Relaxed structures: Fm-3m Au(100) on Amm2 KNbO3(010)

8 cells of Au(100) on 3 of KNbO3(010), with [011] along [001]; the film is strained by +2.3% and −1.9% in the plane and −0.5% along its normal. The learned potential PET-MAD placed the film on the substrate, for up to three pairs of terminations. DFT then relaxed up to 6 Å on each side of the interface, with the rest of the substrate held and the rest of the film rigid, and the same atoms of each slab alone.

The interface (Au48K21Nb21O63), relaxed in r2SCAN+rVV10:
153
Lattice="0 5.7014 0 -11.8963 0 0 0 0 46.08" pbc="T T F"
O -9.913 1.568 7.054
O -5.947 1.568 7.054
O -1.982 1.568 7.054
K -11.895 0.03 8.02
K -7.929 0.03 8.02
K -3.964 0.03 8.02
O -7.931 3.104 8.31
O -3.966 3.104 8.31
O 0 3.104 8.31
Nb -9.914 2.7 8.409
Nb -5.949 2.7 8.409
Nb -1.983 2.7 8.409
O -9.914 4.515 9.639
O -5.948 4.515 9.639
O -1.983 4.515 9.639
O -9.914 1.567 9.842
O -5.949 1.567 9.842
O -1.984 1.567 9.842
O -7.932 0.091 11.18
O -3.967 0.091 11.18
O -0.002 0.091 11.18
K -11.893 2.858 11.204
K -7.928 2.858 11.204
K -3.962 2.858 11.204
Nb -9.899 5.601 11.156
Nb -5.934 5.601 11.156
Nb -1.968 5.601 11.156
O -9.914 1.504 12.597
O -5.948 1.504 12.597
O -1.983 1.504 12.597
O -9.914 4.355 12.572
O -5.948 4.355 12.572
O -1.983 4.355 12.572
Nb -9.914 2.756 14.005
Nb -5.948 2.756 14.005
Nb -1.983 2.756 14.005
O -7.931 2.938 14.005
O -3.965 2.938 14.005
O 0 2.938 14.005
K -7.931 5.684 14.005
K -3.965 5.684 14.005
K 0 5.684 14.005
O -9.914 1.504 15.413
O -5.948 1.504 15.413
O -1.983 1.504 15.413
O -9.914 4.355 15.439
O -5.948 4.355 15.439
O -1.983 4.355 15.439
O -7.931 0.087 16.847
O -3.965 0.087 16.847
O 0 0.087 16.847
K -7.931 2.833 16.847
K -3.965 2.833 16.847
K 0 2.833 16.847
Nb -9.914 5.606 16.847
Nb -5.948 5.606 16.847
Nb -1.983 5.606 16.847
O -9.914 1.504 18.28
O -5.948 1.504 18.28
O -1.983 1.504 18.28
O -9.914 4.355 18.255
O -5.948 4.355 18.255
O -1.983 4.355 18.255
Nb -9.914 2.756 19.688
Nb -5.948 2.756 19.688
Nb -1.983 2.756 19.688
O -7.931 2.938 19.688
O -3.965 2.938 19.688
O 0 2.938 19.688
K -7.931 5.684 19.688
K -3.965 5.684 19.688
K 0 5.684 19.688
O -9.917 1.486 21.067
O -5.951 1.494 21.077
O -1.986 1.494 21.077
O -9.915 4.325 21.183
O -5.949 4.328 21.181
O -1.986 4.328 21.181
O -7.935 0.114 22.524
O -3.971 0.114 22.522
O -0.008 0.114 22.524
K -7.917 2.869 22.485
K -3.961 2.868 22.494
K -0.006 2.869 22.485
Nb -9.88 5.629 22.544
Nb -5.914 5.622 22.551
Nb -1.951 5.622 22.552
O -9.918 1.644 23.799
O -5.944 1.613 23.846
O -1.997 1.613 23.845
O -5.947 4.541 24.083
O -1.991 4.542 24.083
O -9.918 4.562 24.086
Nb -9.916 2.749 25.253
Nb -5.953 2.739 25.286
Nb -1.982 2.738 25.286
O -7.938 3.092 25.347
O -0.001 3.091 25.347
O -3.969 3.082 25.388
K -11.89 0.015 25.697
K -7.937 0.016 25.696
K -3.966 0.035 25.698
O -9.916 1.511 26.551
O -5.989 1.554 26.628
O -1.947 1.552 26.626
Au -9.924 4.25 28.69
Au -6.933 4.261 28.746
Au -1.022 4.261 28.744
Au -9.924 1.395 28.8
Au -6.961 1.411 28.817
Au -0.991 1.41 28.816
Au -3.978 4.26 28.805
Au -3.977 1.411 28.905
Au -11.402 2.839 30.781
Au -8.448 2.839 30.782
Au -5.484 2.844 30.837
Au -2.47 2.844 30.837
Au -11.404 5.684 30.779
Au -8.446 5.684 30.78
Au -5.485 5.681 30.834
Au -2.469 5.681 30.833
Au -9.926 1.409 32.849
Au -9.926 4.261 32.818
Au -6.974 4.261 32.841
Au -3.977 4.262 32.848
Au -0.981 4.261 32.84
Au -6.963 1.409 32.857
Au -3.977 1.409 32.858
Au -0.992 1.409 32.857
Au -11.413 2.833 34.878
Au -8.439 2.833 34.878
Au -5.465 2.833 34.878
Au -2.491 2.833 34.878
Au -11.413 5.684 34.878
Au -8.439 5.684 34.878
Au -5.465 5.684 34.878
Au -2.491 5.684 34.878
Au -9.929 1.402 36.936
Au -6.955 1.402 36.936
Au -3.981 1.402 36.936
Au -1.007 1.402 36.936
Au -9.929 4.252 36.936
Au -6.955 4.252 36.936
Au -3.981 4.252 36.936
Au -1.007 4.252 36.936
Au -11.415 2.828 38.967
Au -8.441 2.828 38.967
Au -5.467 2.828 38.967
Au -2.493 2.828 38.967
Au -11.415 5.679 38.967
Au -8.441 5.679 38.967
Au -5.467 5.679 38.967
Au -2.493 5.679 38.967

The strained slab of Fm-3m Au(100) alone (Au48), relaxed in r2SCAN+rVV10:
48
Lattice="0 5.7014 0 -11.8963 0 0 0 0 24" pbc="T T F"
Au -9.932 1.426 6.944
Au -6.958 1.426 6.944
Au -3.984 1.426 6.944
Au -1.01 1.426 6.944
Au -9.932 4.277 6.944
Au -6.958 4.277 6.944
Au -3.984 4.277 6.944
Au -1.01 4.277 6.944
Au -11.42 0 8.95
Au -8.445 0 8.95
Au -5.471 0 8.95
Au -2.497 0 8.95
Au -11.42 2.851 8.95
Au -8.445 2.851 8.95
Au -5.471 2.851 8.95
Au -2.497 2.851 8.95
Au -9.933 1.427 10.991
Au -6.959 1.427 10.991
Au -3.985 1.427 10.991
Au -1.011 1.427 10.991
Au -9.933 4.277 10.991
Au -6.959 4.277 10.991
Au -3.985 4.277 10.991
Au -1.011 4.277 10.991
Au -11.42 0.002 13.023
Au -8.446 0.002 13.023
Au -5.472 0.002 13.023
Au -2.498 0.002 13.023
Au -11.42 2.853 13.023
Au -8.446 2.853 13.023
Au -5.472 2.853 13.023
Au -2.498 2.853 13.023
Au -9.936 1.421 15.081
Au -6.962 1.421 15.081
Au -3.988 1.421 15.081
Au -1.014 1.421 15.081
Au -9.936 4.271 15.081
Au -6.962 4.271 15.081
Au -3.988 4.271 15.081
Au -1.014 4.271 15.081
Au -11.422 2.847 17.112
Au -8.448 2.847 17.112
Au -5.474 2.847 17.112
Au -2.5 2.847 17.112
Au -11.422 5.698 17.112
Au -8.448 5.698 17.112
Au -5.474 5.698 17.112
Au -2.5 5.698 17.112
